Relaxed structures: I4/mmm TiAl3(112) on P-31m CaSb2O6(10-12)

2 cells of TiAl3(112) on 1 of CaSb2O6(10-12), with [1-10] along [1-210]; the film is strained by +2.6% and −2.6% in the plane and −0.1% along its normal. The learned potential PET-MAD placed the film on the substrate, for up to three pairs of terminations. DFT then relaxed up to 6 Å on each side of the interface, with the rest of the substrate held and the rest of the film rigid, and the same atoms of each slab alone.

The interface (36 Al, 9 Ca, 54 O, 18 Sb and 12 Ti atoms), relaxed in r2SCAN+rVV10:
129
Lattice="5.2529 0 0 0 10.3765 0 0 0 46.08" pbc="T T F"
O 0.465 4.649 6.706
O 4.795 1.276 6.874
Sb 0.31 2.856 7.477
O 3.603 6.506 7.483
Ca 5.187 9.666 7.898
O 0.934 7.487 8.034
O 1.991 2.406 8.085
Sb 5.198 5.731 8.32
O 4.58 3.854 8.857
O 3.241 9.002 8.894
Sb 2.6 7.085 9.073
O 1.619 5.382 9.371
O 0.94 0.024 9.799
Ca 2.639 3.29 9.998
O 4.266 6.444 9.982
O 3.605 1.064 10.361
Sb 2.615 9.729 10.655
O 1.91 7.878 10.798
O 0.698 2.525 11.193
Sb 5.244 0.677 11.421
O 4.281 9.319 11.674
O 3.606 4.025 11.995
Ca 5.237 7.164 12.07
O 1.66 0.017 12.29
O 0.966 5.055 12.564
Sb 0 3.338 12.867
O 4.559 1.484 13.095
O 3.32 6.522 13.369
Sb 2.626 4.668 13.596
O 1.66 2.952 13.9
O 0.966 7.99 14.174
Ca 2.626 0.809 14.326
O 4.287 4.005 14.478
O 3.593 9.044 14.751
Sb 2.626 7.327 15.055
O 1.933 5.473 15.282
O 0.694 0.135 15.556
Sb 0 8.657 15.784
O 4.287 6.94 16.087
O 3.593 1.602 16.361
Ca 0 4.798 16.513
O 1.66 7.994 16.665
O 0.966 2.656 16.939
Sb 0 0.939 17.242
O 4.559 9.462 17.47
O 3.32 4.123 17.744
Sb 2.626 2.269 17.971
O 1.66 0.552 18.274
O 0.966 5.591 18.548
Ca 2.626 8.787 18.7
O 4.287 1.606 18.852
O 3.593 6.645 19.126
Sb 2.626 4.928 19.429
O 1.933 3.074 19.657
O 0.694 8.112 19.931
Sb 0 6.258 20.159
O 4.287 4.541 20.462
O 3.609 9.591 20.737
Ca 0.003 2.414 20.92
O 1.647 5.57 21.028
O 0.967 0.262 21.335
Sb 0.011 8.907 21.619
O 4.551 7.071 21.829
O 3.32 1.731 22.156
Sb 2.642 10.253 22.337
O 1.667 8.547 22.664
O 0.908 3.046 23.044
Ca 2.569 6.332 23.062
O 4.298 9.575 23.232
O 3.528 4.232 23.527
Sb 2.614 2.53 23.856
O 2.023 0.632 24.077
O 0.722 5.638 24.166
Sb 5.208 4 24.573
O 4.264 2.191 24.903
Ca 0.068 0.145 25.095
O 3.256 6.763 25.184
O 1.602 3.176 25.552
Sb 0.734 7.522 26.083
O 4.397 4.527 26.372
Ti 3.559 6.317 26.765
O 1.742 0.325 26.931
Al 1.959 3.436 27.391
Ti 3.151 1.023 28.046
Al 4.539 3.575 27.987
Al 1.889 9.029 27.955
Al 0.512 1.143 28.074
Al 4.502 8.908 28.093
Al 1.142 5.863 28.179
Al 3.068 4.789 30.109
Al 1.776 2.17 30.243
Al 4.426 7.296 30.267
Ti 0.486 9.87 30.333
Al 3.111 9.912 30.315
Al 4.403 2.139 30.352
Ti 0.414 4.678 30.355
Al 1.772 7.353 30.361
Al 1.749 0.656 32.579
Al 4.384 0.658 32.58
Al 0.434 3.253 32.578
Ti 3.064 3.25 32.578
Al 1.749 5.844 32.579
Al 4.384 5.846 32.58
Al 0.434 8.441 32.578
Ti 3.064 8.438 32.578
Ti 0.437 1.772 34.857
Al 3.061 1.774 34.857
Al 1.757 4.368 34.859
Al 4.375 4.366 34.858
Ti 0.437 6.96 34.857
Al 3.061 6.963 34.857
Al 1.757 9.556 34.859
Al 4.375 9.554 34.858
Al 0.439 0.328 37.092
Al 1.746 2.888 37.131
Al 4.384 2.889 37.129
Al 0.439 5.516 37.092
Al 1.746 8.076 37.131
Al 4.384 8.077 37.129
Ti 3.066 0.281 37.178
Ti 3.066 5.47 37.178
Ti 0.439 4.062 39.326
Ti 0.439 9.25 39.326
Al 1.722 1.396 39.408
Al 4.409 1.399 39.406
Al 3.067 3.819 39.442
Al 1.722 6.584 39.408
Al 4.409 6.587 39.406
Al 3.067 9.007 39.442

The strained slab of I4/mmm TiAl3(112) alone (36 Al and 12 Ti atoms), relaxed in r2SCAN+rVV10:
48
Lattice="5.2529 0 0 0 10.3765 0 0 0 25.6" pbc="T T F"
Al 0.458 1.097 6.984
Al 0.458 6.285 6.984
Al 1.81 3.533 7.083
Al 4.358 3.532 7.084
Al 1.81 8.721 7.083
Al 4.358 8.72 7.084
Ti 3.084 0.889 7.205
Ti 3.084 6.078 7.205
Ti 0.457 4.671 9.312
Ti 0.457 9.859 9.312
Al 1.777 2.055 9.38
Al 4.39 2.054 9.38
Al 3.084 4.62 9.416
Al 1.777 7.243 9.38
Al 4.39 7.242 9.38
Al 3.084 9.808 9.416
Al 1.768 0.59 11.661
Al 4.403 0.592 11.661
Al 0.454 3.187 11.659
Ti 3.083 3.184 11.659
Al 1.768 5.778 11.661
Al 4.403 5.78 11.661
Al 0.454 8.375 11.659
Ti 3.083 8.373 11.659
Ti 0.457 1.706 13.938
Al 3.08 1.709 13.938
Al 1.777 4.302 13.94
Al 4.395 4.3 13.94
Ti 0.457 6.894 13.938
Al 3.08 6.897 13.938
Al 1.777 9.49 13.94
Al 4.395 9.488 13.94
Al 0.458 0.262 16.173
Al 1.765 2.822 16.213
Al 4.404 2.823 16.21
Al 0.458 5.45 16.173
Al 1.765 8.01 16.213
Al 4.404 8.011 16.21
Ti 3.086 0.215 16.259
Ti 3.086 5.404 16.259
Ti 0.459 3.996 18.407
Ti 0.459 9.184 18.407
Al 1.741 1.33 18.489
Al 4.428 1.333 18.487
Al 3.087 3.753 18.523
Al 1.741 6.518 18.489
Al 4.428 6.521 18.487
Al 3.087 8.941 18.523
